Relaxed structures: Cmcm Hf3AlN(001) on Pmc21 ScAlN2(100) [wurtzite (11-20)]

3 cells of Hf3AlN(001) on 2 of ScAlN2(100), with [3-10] along [01-1]; the film is strained by +4.5% and −0.2% in the plane and −1.3% along its normal. The learned potential PET-MAD placed the film on the substrate, for up to three pairs of terminations. DFT then relaxed up to 6 Å on each side of the interface, with the rest of the substrate held and the rest of the film rigid, and the same atoms of each slab alone.

The interface (33 Al, 27 Hf, 57 N and 24 Sc atoms), relaxed in r2SCAN+rVV10:
141
Lattice="4.9339 5.9155 0 -4.9339 5.9155 0 0 0 44.8" pbc="T T F"
Sc -0.033 4.91 6.791
Sc -2.5 6.927 6.789
Sc 2.434 6.927 6.789
Sc -0.033 10.825 6.791
N -0.392 0.983 6.925
N -2.856 4.938 6.925
N 2.078 4.938 6.925
N -0.392 6.899 6.925
N -0.512 3.794 8.427
N -2.982 8.04 8.427
N 1.951 8.04 8.427
N -0.512 9.71 8.427
Al 0.052 1.985 8.469
Al -2.413 3.933 8.469
Al 2.521 3.933 8.469
Al 0.052 7.901 8.469
Sc -0.01 4.878 10.132
Sc -2.48 6.955 10.13
Sc 2.454 6.955 10.13
Sc -0.01 10.793 10.132
N -0.313 1.086 10.156
N -2.78 4.832 10.156
N 2.154 4.832 10.156
N -0.313 7.002 10.156
Al 0.092 2.013 11.794
N -0.497 3.784 11.794
Al -2.375 3.903 11.794
Al 2.559 3.903 11.794
Al 0.092 7.928 11.794
N -2.964 8.047 11.794
N 1.97 8.047 11.794
N -0.497 9.7 11.794
N -0.308 1.085 13.454
N -2.775 4.83 13.454
N 2.159 4.83 13.454
Sc -0.003 4.878 13.454
Sc -2.47 6.953 13.454
N -0.308 7.001 13.454
Sc 2.464 6.953 13.454
Sc -0.003 10.793 13.454
Al 0.092 2.013 15.115
N -0.497 3.784 15.115
Al -2.375 3.903 15.115
Al 2.559 3.903 15.115
Al 0.092 7.928 15.115
N -2.964 8.047 15.115
N 1.97 8.047 15.115
N -0.497 9.7 15.115
N -0.308 1.085 16.776
N -2.775 4.83 16.776
N 2.159 4.83 16.776
Sc -0.003 4.878 16.776
Sc -2.47 6.953 16.776
N -0.308 7.001 16.776
Sc 2.464 6.953 16.776
Sc -0.003 10.793 16.776
Al 0.092 2.013 18.437
N -0.497 3.784 18.437
Al -2.375 3.903 18.437
Al 2.559 3.903 18.437
Al 0.092 7.928 18.437
N -2.964 8.047 18.437
N 1.97 8.047 18.437
N -0.497 9.7 18.437
N -0.308 1.085 20.098
N -2.775 4.83 20.098
N 2.159 4.83 20.098
Sc -0.003 4.878 20.098
Sc -2.47 6.953 20.098
N -0.308 7.001 20.098
Sc 2.464 6.953 20.098
Sc -0.003 10.793 20.098
Al 0.085 2.041 21.745
Al -2.369 3.93 21.723
Al 2.558 3.858 21.693
Al 0.092 7.942 21.748
N 1.969 8.068 21.728
N -2.956 8.004 21.807
N -0.499 9.7 21.76
N -0.473 3.847 21.859
N -2.897 4.943 23.213
N -0.429 1.101 23.336
N 2.206 4.816 23.273
Sc 2.414 6.928 23.362
Sc -0.133 10.836 23.439
N -0.184 7.04 23.495
Sc 0.08 4.93 23.576
Sc -2.634 7.032 23.622
Al -0.507 2.221 24.931
Al 2.493 3.932 24.924
Al -2.521 4.318 24.896
Al 0.451 8.059 24.993
N 2.332 8.27 24.982
N 1.385 2.403 25.051
N -0.552 9.642 25.202
N -0.706 4.103 25.521
Hf -0.801 5.879 26.68
Hf -3.854 6.163 26.699
Hf 2.461 6.222 26.694
N -0.675 1.564 26.851
N 0.738 7.531 26.963
Hf 0.98 3.219 27.134
N -2.247 7.496 27.214
Hf -2.302 3.136 27.302
Hf -0.763 9.032 27.36
Hf -0.703 1.16 29.169
Al -0.674 4.612 29.17
Al 2.588 4.67 29.187
Hf 0.978 7.032 29.204
Al 0.885 10.547 29.157
Hf -2.426 6.984 29.268
Hf -2.371 3.138 30.988
Hf 0.943 3.126 31
Hf -0.722 9.038 30.988
N -0.716 1.63 31.388
N -2.36 7.545 31.388
N 0.929 7.545 31.388
Hf -4.005 6.056 31.777
Hf -0.715 6.056 31.777
Hf 2.574 6.056 31.777
Al -2.359 4.493 33.55
Al 0.93 4.493 33.55
Al -0.714 10.408 33.55
Hf -0.715 2.137 33.567
Hf -2.359 8.052 33.567
Hf 0.93 8.052 33.567
Hf -4.006 6.045 35.347
Hf -0.717 6.045 35.347
Hf 2.572 6.045 35.347
N -0.716 1.611 35.708
N -2.361 7.526 35.708
N 0.928 7.526 35.708
Hf -2.361 3.128 36.119
Hf 0.928 3.127 36.119
Hf -0.717 9.043 36.119
Hf -0.717 1.101 37.811
Hf -2.362 7.016 37.811
Hf 0.927 7.016 37.811
Al -0.712 4.603 37.996
Al 2.577 4.603 37.996
Al 0.932 10.518 37.996

The strained slab of Cmcm Hf3AlN(001) alone (9 Al, 27 Hf and 9 N atoms), relaxed in r2SCAN+rVV10:
45
Lattice="4.9339 5.9155 0 -4.9339 5.9155 0 0 0 25.6" pbc="T T F"
Hf -3.992 6.073 7.169
Hf -0.703 6.073 7.169
Hf 2.586 6.073 7.169
N -0.704 1.633 7.36
N -2.349 7.548 7.36
N 0.941 7.548 7.36
Hf -2.349 3.126 7.829
Hf 0.94 3.126 7.829
Hf -0.705 9.041 7.829
Hf -0.704 1.133 9.64
Al -0.704 4.685 9.608
Al 2.585 4.685 9.608
Hf -2.349 7.048 9.64
Hf 0.941 7.048 9.64
Al 0.94 10.601 9.608
Hf -2.349 3.184 11.414
Hf 0.941 3.184 11.414
Hf -0.704 9.1 11.414
N -0.704 1.675 11.815
N -2.349 7.59 11.815
N 0.94 7.59 11.815
Hf -3.993 6.101 12.204
Hf -0.704 6.101 12.204
Hf 2.585 6.101 12.204
Hf -0.704 2.182 13.993
Al -2.348 4.538 13.976
Al 0.941 4.538 13.976
Hf -2.348 8.097 13.993
Hf 0.941 8.097 13.993
Al -0.703 10.453 13.976
Hf -3.995 6.089 15.773
Hf -0.705 6.089 15.773
Hf 2.584 6.089 15.773
N -0.705 1.656 16.134
N -2.35 7.571 16.134
N 0.94 7.571 16.134
Hf -2.35 3.172 16.545
Hf 0.939 3.172 16.545
Hf -0.705 9.088 16.545
Hf -0.706 1.146 18.238
Hf -2.351 7.061 18.238
Hf 0.939 7.061 18.238
Al -0.701 4.648 18.422
Al 2.588 4.648 18.422
Al 0.943 10.563 18.422

The interface (33 Al, 27 Hf, 57 N and 24 Sc atoms), relaxed in r2SCAN+rVV10:
141
Lattice="4.9339 5.9155 0 -4.9339 5.9155 0 0 0 44.8" pbc="T T F"
Sc -0.033 4.91 6.67
Sc -2.5 6.927 6.669
Sc 2.434 6.927 6.669
Sc -0.033 10.825 6.67
N -0.392 0.983 6.804
N -2.856 4.938 6.804
N 2.078 4.938 6.804
N -0.392 6.899 6.804
Al 0.052 1.985 8.349
N -0.512 3.794 8.307
Al -2.413 3.933 8.348
Al 2.521 3.933 8.348
Al 0.052 7.901 8.349
N -2.982 8.04 8.306
N 1.951 8.04 8.306
N -0.512 9.71 8.307
N -0.313 1.086 10.035
N -2.78 4.832 10.036
N 2.154 4.832 10.036
Sc -0.01 4.878 10.011
Sc -2.48 6.955 10.009
N -0.313 7.002 10.035
Sc 2.454 6.955 10.009
Sc -0.01 10.793 10.011
Al 0.092 2.013 11.673
N -0.497 3.784 11.673
Al -2.375 3.903 11.673
Al 2.559 3.903 11.673
Al 0.092 7.928 11.673
N -2.964 8.047 11.673
N 1.97 8.047 11.673
N -0.497 9.7 11.673
N -0.308 1.085 13.334
N -2.775 4.83 13.334
N 2.159 4.83 13.334
Sc -0.003 4.878 13.334
Sc -2.47 6.953 13.334
N -0.308 7.001 13.334
Sc 2.464 6.953 13.334
Sc -0.003 10.793 13.334
Al 0.092 2.013 14.995
N -0.497 3.784 14.995
Al -2.375 3.903 14.995
Al 2.559 3.903 14.995
Al 0.092 7.928 14.995
N -2.964 8.047 14.995
N 1.97 8.047 14.995
N -0.497 9.7 14.995
N -0.308 1.085 16.656
N -2.775 4.83 16.656
N 2.159 4.83 16.656
Sc -0.003 4.878 16.656
Sc -2.47 6.953 16.656
N -0.308 7.001 16.656
Sc 2.464 6.953 16.656
Sc -0.003 10.793 16.656
Al 0.092 2.013 18.317
N -0.497 3.784 18.317
Al -2.375 3.903 18.317
Al 2.559 3.903 18.317
Al 0.092 7.928 18.317
N -2.964 8.047 18.317
N 1.97 8.047 18.317
N -0.497 9.7 18.317
N -0.308 1.085 19.977
N -2.775 4.83 19.977
N 2.159 4.83 19.977
Sc -0.003 4.878 19.977
Sc -2.47 6.953 19.977
N -0.308 7.001 19.977
Sc 2.464 6.953 19.977
Sc -0.003 10.793 19.977
Al 0.099 2.047 21.582
Al -2.381 3.901 21.637
Al 2.563 3.911 21.619
Al 0.098 7.893 21.602
N -2.958 8.053 21.643
N -0.492 9.668 21.606
N -0.482 3.826 21.703
N 1.991 8.015 21.718
N -0.434 6.858 23.116
N -0.246 1.079 23.179
N -2.906 4.851 23.225
N 2.277 4.948 23.245
Sc -0.072 10.806 23.234
Sc -2.599 6.972 23.354
Sc -0.066 4.779 23.487
Sc 2.533 7.005 23.451
Al 0.071 2.034 24.74
Al -0.1 7.684 24.688
Al -2.844 3.854 24.822
N 1.853 2.543 24.858
N -1.006 3.508 24.915
Al 2.778 4.149 24.915
N -0.305 9.557 24.89
N 1.685 7.838 25.316
Al 1.761 6.313 26.685
Al -0.028 0.31 26.837
Al -1.17 6.258 26.845
Hf -1.505 2.776 26.938
Hf 1.82 2.433 26.963
Hf 0.235 8.928 26.96
Hf 3.38 4.807 28.634
Hf -3.075 4.91 28.58
Hf 0.219 4.757 28.732
N -1.468 3.292 29.1
N 1.828 3.259 29.1
N 0.181 9.248 29.117
Hf 1.809 7.691 29.386
Hf 0.174 1.803 29.488
Hf -1.443 7.733 29.459
Hf -1.475 3.821 31.241
Al -3.1 6.175 31.237
Al 0.19 6.181 31.242
Al 3.456 6.175 31.233
Hf 0.197 9.76 31.235
Hf 1.824 3.808 31.263
Hf 0.183 1.794 33.044
Hf -1.461 7.71 33.044
Hf 1.828 7.71 33.044
N -1.461 3.284 33.431
N 1.828 3.284 33.431
N 0.183 9.2 33.431
Hf -3.107 4.779 33.793
Hf 0.182 4.779 33.793
Hf 3.471 4.779 33.793
Al 0.187 0.384 35.62
Hf -1.46 2.802 35.607
Hf 1.829 2.802 35.607
Al -1.457 6.3 35.62
Al 1.832 6.3 35.62
Hf 0.185 8.717 35.607
Hf -3.109 4.746 37.462
Hf 0.181 4.746 37.462
Hf 3.47 4.746 37.462
N -1.462 3.238 37.91
N 1.827 3.238 37.91
N 0.183 9.153 37.91
Hf 0.189 1.771 38.066
Hf -1.456 7.686 38.066
Hf 1.834 7.686 38.066

The strained slab of Cmcm Hf3AlN(001) alone (9 Al, 27 Hf and 9 N atoms), relaxed in r2SCAN+rVV10:
45
Lattice="4.9339 5.9155 0 -4.9339 5.9155 0 0 0 25.6" pbc="T T F"
Al 0.225 0.418 7.132
Al -1.421 6.333 7.132
Al 1.869 6.333 7.132
Hf -1.42 2.826 7.37
Hf 1.869 2.826 7.37
Hf 0.224 8.741 7.37
Hf -3.065 4.834 9.003
Hf 0.224 4.834 9.003
Hf 3.513 4.834 9.003
N -1.42 3.285 9.452
N 1.869 3.286 9.452
N 0.224 9.201 9.452
Hf 0.224 1.8 9.832
Hf -1.42 7.716 9.832
Hf 1.869 7.716 9.832
Hf -1.421 3.809 11.601
Hf 1.869 3.809 11.601
Al -3.065 6.166 11.614
Al 0.224 6.167 11.614
Al 3.514 6.167 11.614
Hf 0.224 9.724 11.601
Hf 0.225 1.807 13.405
Hf -1.42 7.722 13.405
Hf 1.869 7.722 13.405
N -1.42 3.297 13.791
N 1.869 3.297 13.791
N 0.224 9.212 13.791
Hf -3.066 4.792 14.154
Hf 0.223 4.792 14.154
Hf 3.513 4.792 14.154
Al 0.228 0.397 15.981
Hf -1.419 2.814 15.968
Hf 1.871 2.814 15.968
Al -1.416 6.312 15.981
Al 1.873 6.312 15.981
Hf 0.226 8.73 15.968
Hf -3.068 4.758 17.823
Hf 0.222 4.758 17.823
Hf 3.511 4.758 17.823
N -1.421 3.25 18.27
N 1.868 3.25 18.27
N 0.224 9.166 18.27
Hf 0.23 1.783 18.426
Hf -1.415 7.699 18.426
Hf 1.875 7.699 18.426

The interface (33 Al, 27 Hf, 57 N and 24 Sc atoms), relaxed in r2SCAN+rVV10:
141
Lattice="4.9339 5.9155 0 -4.9339 5.9155 0 0 0 44.8" pbc="T T F"
N -0.549 3.836 6.644
N -3.016 7.997 6.644
N 1.918 7.997 6.644
N -0.549 9.751 6.644
Al 0.166 2.229 6.953
Al -2.301 3.689 6.953
Al 2.633 3.689 6.953
Al 0.166 8.144 6.953
N -0.335 1.103 8.348
N -2.802 4.816 8.348
N 2.132 4.816 8.348
Sc -0.011 4.914 8.262
Sc -2.479 6.919 8.261
Sc 2.455 6.919 8.261
N -0.335 7.018 8.348
Sc -0.011 10.83 8.262
Al 0.088 2.025 10.002
N -0.497 3.802 9.95
Al -2.38 3.891 10.002
Al 2.554 3.891 10.002
Al 0.088 7.941 10.002
N -2.963 8.029 9.951
N 1.971 8.029 9.951
N -0.497 9.717 9.95
N -0.308 1.085 11.63
N -2.775 4.83 11.63
N 2.159 4.83 11.63
Sc -0.003 4.878 11.63
Sc -2.47 6.953 11.63
N -0.308 7.001 11.63
Sc 2.464 6.953 11.63
Sc -0.003 10.793 11.63
Al 0.092 2.013 13.29
N -0.497 3.784 13.29
Al -2.375 3.903 13.29
Al 2.559 3.903 13.29
Al 0.092 7.928 13.29
N -2.964 8.047 13.29
N 1.97 8.047 13.29
N -0.497 9.7 13.29
N -0.308 1.085 14.951
N -2.775 4.83 14.951
N 2.159 4.83 14.951
Sc -0.003 4.878 14.951
Sc -2.47 6.953 14.951
N -0.308 7.001 14.951
Sc 2.464 6.953 14.951
Sc -0.003 10.793 14.951
Al 0.092 2.013 16.612
N -0.497 3.784 16.612
Al -2.375 3.903 16.612
Al 2.559 3.903 16.612
Al 0.092 7.928 16.612
N -2.964 8.047 16.612
N 1.97 8.047 16.612
N -0.497 9.7 16.612
N -0.308 1.085 18.273
N -2.775 4.83 18.273
N 2.159 4.83 18.273
Sc -0.003 4.878 18.273
Sc -2.47 6.953 18.273
N -0.308 7.001 18.273
Sc 2.464 6.953 18.273
Sc -0.003 10.793 18.273
Al 0.092 2.013 19.934
N -0.497 3.784 19.934
Al -2.375 3.903 19.934
Al 2.559 3.903 19.934
Al 0.092 7.928 19.934
N -2.964 8.047 19.934
N 1.97 8.047 19.934
N -0.497 9.7 19.934
Sc -2.431 6.905 21.523
N -0.347 1.07 21.555
N 2.12 4.788 21.576
N -0.289 6.924 21.57
Sc 2.42 6.898 21.555
Sc 0.023 10.768 21.625
N -2.743 4.78 21.677
Sc -0.046 4.813 21.663
N -2.943 7.975 23.146
Al 0.138 2.015 23.163
Al 2.583 3.806 23.166
N -0.481 9.58 23.193
Al 0.061 7.814 23.276
N 1.944 7.915 23.263
Al -2.406 3.761 23.368
N -0.497 3.774 23.452
Sc -2.746 6.504 24.62
N -0.078 0.907 24.741
Sc 2.773 6.712 24.69
N 2.334 4.771 24.773
N -3.047 4.527 25.014
N -0.498 6.999 24.994
Sc -0.175 10.418 25.019
Sc 0.214 4.963 25.083
Hf 0.011 1.722 26.723
Hf -1.599 7.737 26.903
Hf 1.502 7.87 27.005
N -0.144 9.431 27.088
N -1.659 3.154 27.312
N 1.539 3.199 27.272
Hf -3.135 4.873 27.366
Hf 2.988 4.835 27.547
Hf -0.087 4.543 27.963
Al -0.04 0.334 29.323
Al -1.569 6.406 29.418
Al 1.395 6.428 29.45
Hf -0.066 8.95 29.366
Hf -1.782 2.669 29.484
Hf 1.639 2.676 29.483
Hf -0.071 4.775 31.196
Hf -3.321 4.851 31.196
Hf 3.182 4.86 31.175
N -1.715 3.323 31.616
N 1.574 3.323 31.616
N -0.071 9.238 31.616
Hf -0.07 1.833 32.005
Hf -1.715 7.749 32.005
Hf 1.574 7.749 32.005
Hf -1.715 3.83 33.794
Hf 1.575 3.83 33.794
Al -3.359 6.186 33.777
Al -0.07 6.186 33.777
Al 3.22 6.186 33.777
Hf -0.07 9.746 33.794
Hf -0.072 1.822 35.575
Hf -1.717 7.738 35.575
Hf 1.573 7.738 35.575
N -1.716 3.304 35.936
N 1.573 3.304 35.936
N -0.071 9.219 35.936
Hf -3.361 4.821 36.347
Hf -0.072 4.821 36.347
Hf 3.217 4.821 36.347
Hf -1.717 2.794 38.039
Hf 1.572 2.794 38.039
Hf -0.073 8.709 38.039
Al -0.068 0.38 38.224
Al -1.712 6.296 38.224
Al 1.577 6.296 38.224
